Relaxed structures: R3m InSe(0001) on Immm Na2PtO2(001)

8 cells of InSe(0001) on 8 of Na2PtO2(001), with [5-4-10] along [310]; the film is strained by +3.7% and −2.0% in the plane and −0.5% along its normal. The learned potential PET-MAD placed the film on the substrate, for up to three pairs of terminations. DFT then relaxed up to 6 Å on each side of the interface, with the rest of the substrate held and the rest of the film rigid, and the same atoms of each slab alone.

The interface (48 In, 64 Na, 64 O, 32 Pt and 48 Se atoms), relaxed in r2SCAN+rVV10:
256
Lattice="-9.4078 -4.5388 0 6.2719 -9.0776 0 0 0 56" pbc="T T F"
Na -3.137 -13.607 6.967
Na -6.273 -9.068 6.967
Na -3.137 -9.068 6.967
Na -0.001 -9.068 6.967
Na 3.135 -9.068 6.967
Na -6.273 -4.529 6.967
Na -3.137 -4.529 6.967
Na -0.001 -4.529 6.967
O -3.131 -11.338 7.137
O 0.005 -11.338 7.137
O -6.267 -6.799 7.137
O -3.131 -6.799 7.137
O 0.005 -6.799 7.137
O 3.141 -6.799 7.137
O -3.131 -2.26 7.137
O 0.005 -2.26 7.137
Pt -4.7 -11.348 8.437
Pt -1.564 -11.348 8.437
Pt -7.836 -6.809 8.437
Pt -4.7 -6.809 8.437
Pt -1.564 -6.809 8.437
Pt 1.572 -6.809 8.437
Pt -4.7 -2.27 8.437
Pt -1.564 -2.27 8.437
O -3.131 -11.345 9.77
O 0.005 -11.345 9.77
O -6.267 -6.806 9.77
O -3.131 -6.806 9.77
O 0.005 -6.806 9.77
O 3.141 -6.806 9.77
O -3.131 -2.268 9.77
O 0.005 -2.268 9.77
Na -3.139 -9.077 10.155
Na -0.003 -9.077 10.155
Na 3.133 -9.077 10.155
Na 6.269 -9.077 10.155
Na -6.275 -4.538 10.155
Na -3.139 -4.538 10.155
Na -0.003 -4.538 10.155
Na 3.133 -4.538 10.155
Na -4.698 -11.348 11.503
Na -1.562 -11.348 11.503
Na -7.834 -6.809 11.503
Na -4.698 -6.809 11.503
Na -1.562 -6.809 11.503
Na 1.574 -6.809 11.503
Na -4.698 -2.27 11.503
Na -1.562 -2.27 11.503
O -4.704 -9.078 11.857
O -1.568 -9.078 11.857
O 1.568 -9.078 11.857
O 4.704 -9.078 11.857
O -7.84 -4.539 11.857
O -4.704 -4.539 11.857
O -1.568 -4.539 11.857
O 1.568 -4.539 11.857
Pt -3.136 -9.078 13.182
Pt 0 -9.078 13.182
Pt 3.136 -9.078 13.182
Pt -6.272 -4.539 13.182
Pt -3.136 -4.539 13.182
Pt 0 -4.539 13.182
Pt 3.136 -4.539 13.182
Pt 0 0 13.182
O -4.704 -9.078 14.507
O -1.568 -9.078 14.507
O 1.568 -9.078 14.507
O 4.704 -9.078 14.507
O -7.84 -4.539 14.507
O -4.704 -4.539 14.507
O -1.568 -4.539 14.507
O 1.568 -4.539 14.507
Na -1.568 -11.347 14.828
Na -4.704 -6.808 14.828
Na -1.568 -6.808 14.828
Na 1.568 -6.808 14.828
Na 4.704 -6.808 14.828
Na -4.704 -2.269 14.828
Na -1.568 -2.269 14.828
Na 1.568 -2.269 14.828
Na -3.136 -9.078 16.212
Na 0 -9.078 16.212
Na 3.136 -9.078 16.212
Na -6.272 -4.539 16.212
Na -3.136 -4.539 16.212
Na 0 -4.539 16.212
Na 3.136 -4.539 16.212
Na 0 0 16.212
O -3.136 -11.347 16.533
O 0 -11.347 16.533
O -6.272 -6.808 16.533
O -3.136 -6.808 16.533
O 0 -6.808 16.533
O 3.136 -6.808 16.533
O -3.136 -2.269 16.533
O 0 -2.269 16.533
Pt -1.568 -11.347 17.858
Pt -4.704 -6.808 17.858
Pt -1.568 -6.808 17.858
Pt 1.568 -6.808 17.858
Pt 4.704 -6.808 17.858
Pt -4.704 -2.269 17.858
Pt -1.568 -2.269 17.858
Pt 1.568 -2.269 17.858
O -3.136 -11.342 19.172
O 0.001 -11.349 19.172
O -6.271 -6.812 19.175
O -3.136 -6.805 19.176
O 0 -6.805 19.175
O 3.135 -6.803 19.174
O -3.136 -2.272 19.173
O 0 -2.274 19.174
Na -3.138 -9.071 19.517
Na -0.001 -9.076 19.505
Na 3.136 -9.076 19.497
Na -9.403 -4.539 19.497
Na -6.262 -4.543 19.51
Na -3.128 -4.538 19.524
Na 0.002 -4.54 19.531
Na 3.134 -4.538 19.529
Na -4.704 -11.337 20.884
Na -1.566 -11.349 20.87
Na -4.703 -6.805 20.915
Na -1.567 -6.803 20.9
Na 1.57 -6.815 20.907
Na -4.703 -2.274 20.894
Na -1.569 -2.26 20.891
Na 1.569 -2.276 20.893
O -4.701 -9.068 21.245
O -1.567 -9.079 21.23
O 1.566 -9.089 21.208
O 4.711 -9.061 21.203
O -7.837 -4.544 21.215
O -4.696 -4.539 21.235
O 1.565 -4.55 21.259
O -1.562 -4.526 21.258
Pt -3.136 -13.61 22.533
Pt 0.008 -9.082 22.542
Pt 3.141 -9.071 22.523
Pt -6.274 -4.549 22.546
Pt -6.266 -9.076 22.575
Pt -3.128 -9.063 22.562
Pt -3.138 -4.533 22.572
Pt 0.002 -4.541 22.588
O -1.548 -9.065 23.843
O 1.586 -9.093 23.815
O 4.7 -9.04 23.813
O -7.847 -4.558 23.827
O -4.721 -4.558 23.844
O -4.691 -9.037 23.855
O 1.58 -4.562 23.87
O -1.578 -4.522 23.872
Na -1.566 -11.35 24.035
Na -4.657 -11.313 24.123
Na -1.546 -6.796 24.188
Na -4.735 -2.285 24.198
Na 1.557 -2.284 24.151
Na -1.6 -2.243 24.155
Na -4.711 -6.799 24.304
Na 1.637 -6.827 24.257
Se 1.171 -8.891 26.936
Se -2.772 -7.71 26.906
Se -6.657 -6.626 26.922
Se 3.885 -6.11 26.933
Se 0.01 -4.972 26.884
Se -3.903 -3.735 26.915
Se -1.151 -1.009 26.941
Se -1.586 -11.7 26.958
In -3.855 -12.315 28.197
In 2.841 -10.558 28.227
In -1.099 -9.398 28.184
In -5.021 -8.336 28.17
In 1.621 -6.621 28.239
In -2.25 -5.438 28.188
In -6.168 -4.317 28.166
In 0.483 -2.697 28.202
In -3.823 -12.281 30.993
In 2.838 -10.573 31.005
In -1.087 -9.437 30.984
In -4.999 -8.309 30.98
In 1.663 -6.604 31.012
In -2.259 -5.468 30.986
In -6.176 -4.335 30.976
In 0.493 -2.639 30.995
Se -1.56 -11.732 32.224
Se 1.184 -8.895 32.224
Se -2.736 -7.76 32.224
Se -6.655 -6.625 32.224
Se 3.928 -6.058 32.224
Se 0.008 -4.923 32.224
Se -3.912 -3.789 32.224
Se -1.168 -0.952 32.224
Se 0.679 -11.176 35.326
Se -3.241 -10.042 35.326
Se 3.423 -8.34 35.326
Se -0.497 -7.205 35.326
Se -4.417 -6.07 35.326
Se -8.337 -4.936 35.326
Se 2.247 -4.368 35.326
Se -1.673 -3.233 35.326
In -1.586 -11.723 36.578
In 1.158 -8.886 36.578
In -2.762 -7.751 36.578
In -6.681 -6.617 36.578
In 3.902 -6.049 36.578
In -0.018 -4.915 36.578
In -3.938 -3.78 36.578
In -1.194 -0.943 36.578
In -1.599 -11.714 39.366
In 1.145 -8.877 39.366
In -2.775 -7.742 39.366
In -6.695 -6.608 39.366
In 3.888 -6.04 39.366
In -0.031 -4.906 39.366
In -3.951 -3.771 39.366
In -1.207 -0.934 39.366
Se 0.662 -11.164 40.618
Se -3.258 -10.03 40.618
Se 3.406 -8.328 40.618
Se -0.514 -7.193 40.618
Se -4.434 -6.058 40.618
Se -8.354 -4.923 40.618
Se 2.23 -4.356 40.618
Se -1.69 -3.221 40.618
Se -3.763 -12.311 43.72
Se 2.9 -10.609 43.72
Se -1.02 -9.474 43.72
Se -4.939 -8.34 43.72
Se 1.724 -6.638 43.72
Se -2.195 -5.503 43.72
Se -6.115 -4.368 43.72
Se 0.548 -2.666 43.72
In 0.636 -11.155 44.971
In -3.284 -10.021 44.971
In 3.38 -8.319 44.971
In -0.54 -7.184 44.971
In -4.46 -6.049 44.971
In -8.38 -4.915 44.971
In 2.204 -4.347 44.971
In -1.716 -3.212 44.971
In 0.643 -11.157 47.768
In -3.277 -10.023 47.768
In 3.387 -8.32 47.768
In -0.533 -7.186 47.768
In -4.453 -6.051 47.768
In -8.373 -4.916 47.768
In 2.211 -4.349 47.768
In -1.709 -3.214 47.768
Se -3.758 -12.311 49.019
Se 2.906 -10.609 49.019
Se -1.014 -9.475 49.019
Se -4.934 -8.34 49.019
Se 1.73 -6.638 49.019
Se -2.19 -5.503 49.019
Se -6.11 -4.368 49.019
Se 0.554 -2.666 49.019

The strained slab of R3m InSe(0001) alone (48 In and 48 Se atoms), relaxed in r2SCAN+rVV10:
96
Lattice="-9.4078 -4.5388 0 6.2719 -9.0776 0 0 0 35.84" pbc="T T F"
Se -1.556 -11.734 6.877
Se 1.189 -8.897 6.877
Se -2.731 -7.761 6.877
Se -6.652 -6.628 6.876
Se 3.933 -6.059 6.876
Se 0.013 -4.925 6.877
Se -3.907 -3.791 6.876
Se -1.163 -0.953 6.876
In -3.819 -12.281 8.128
In 2.846 -10.579 8.127
In -1.074 -9.445 8.128
In -4.994 -8.309 8.128
In 1.67 -6.608 8.127
In -2.25 -5.472 8.128
In -6.17 -4.338 8.127
In 0.493 -2.636 8.127
In -3.822 -12.281 10.922
In 2.841 -10.58 10.921
In -1.079 -9.446 10.922
In -4.999 -8.311 10.921
In 1.666 -6.609 10.921
In -2.255 -5.474 10.922
In -6.175 -4.339 10.922
In 0.489 -2.637 10.921
Se -1.559 -11.735 12.169
Se 1.185 -8.898 12.169
Se -2.735 -7.763 12.169
Se -6.655 -6.629 12.169
Se 3.929 -6.061 12.169
Se 0.009 -4.926 12.169
Se -3.911 -3.792 12.169
Se -1.167 -0.955 12.169
Se 0.68 -11.18 15.272
Se -3.24 -10.045 15.272
Se 3.424 -8.343 15.272
Se -0.496 -7.208 15.272
Se -4.416 -6.073 15.272
Se -8.336 -4.939 15.272
Se 2.248 -4.371 15.272
Se -1.672 -3.237 15.272
In -1.585 -11.726 16.523
In 1.159 -8.889 16.523
In -2.761 -7.754 16.523
In -6.681 -6.62 16.523
In 3.903 -6.052 16.523
In -0.017 -4.918 16.523
In -3.937 -3.783 16.523
In -1.193 -0.946 16.523
In -1.599 -11.717 19.312
In 1.145 -8.88 19.312
In -2.775 -7.746 19.312
In -6.695 -6.611 19.312
In 3.889 -6.044 19.312
In -0.031 -4.909 19.312
In -3.95 -3.774 19.312
In -1.207 -0.937 19.312
Se 0.662 -11.167 20.563
Se -3.257 -10.033 20.563
Se 3.406 -8.331 20.563
Se -0.514 -7.196 20.563
Se -4.434 -6.061 20.563
Se -8.353 -4.926 20.563
Se 2.23 -4.359 20.563
Se -1.69 -3.224 20.563
Se -3.763 -12.314 23.665
Se 2.901 -10.612 23.665
Se -1.019 -9.477 23.665
Se -4.939 -8.343 23.665
Se 1.725 -6.641 23.665
Se -2.195 -5.506 23.665
Se -6.115 -4.371 23.665
Se 0.549 -2.669 23.665
In 0.636 -11.159 24.917
In -3.283 -10.024 24.917
In 3.38 -8.322 24.917
In -0.54 -7.187 24.917
In -4.459 -6.052 24.917
In -8.379 -4.918 24.917
In 2.204 -4.35 24.917
In -1.715 -3.216 24.917
In 0.644 -11.16 27.713
In -3.276 -10.026 27.713
In 3.388 -8.324 27.713
In -0.532 -7.189 27.713
In -4.452 -6.054 27.713
In -8.372 -4.92 27.713
In 2.212 -4.352 27.713
In -1.708 -3.217 27.713
Se -3.757 -12.314 28.964
Se 2.907 -10.612 28.964
Se -1.013 -9.478 28.964
Se -4.933 -8.343 28.964
Se 1.731 -6.641 28.964
Se -2.189 -5.506 28.964
Se -6.109 -4.371 28.964
Se 0.555 -2.669 28.964
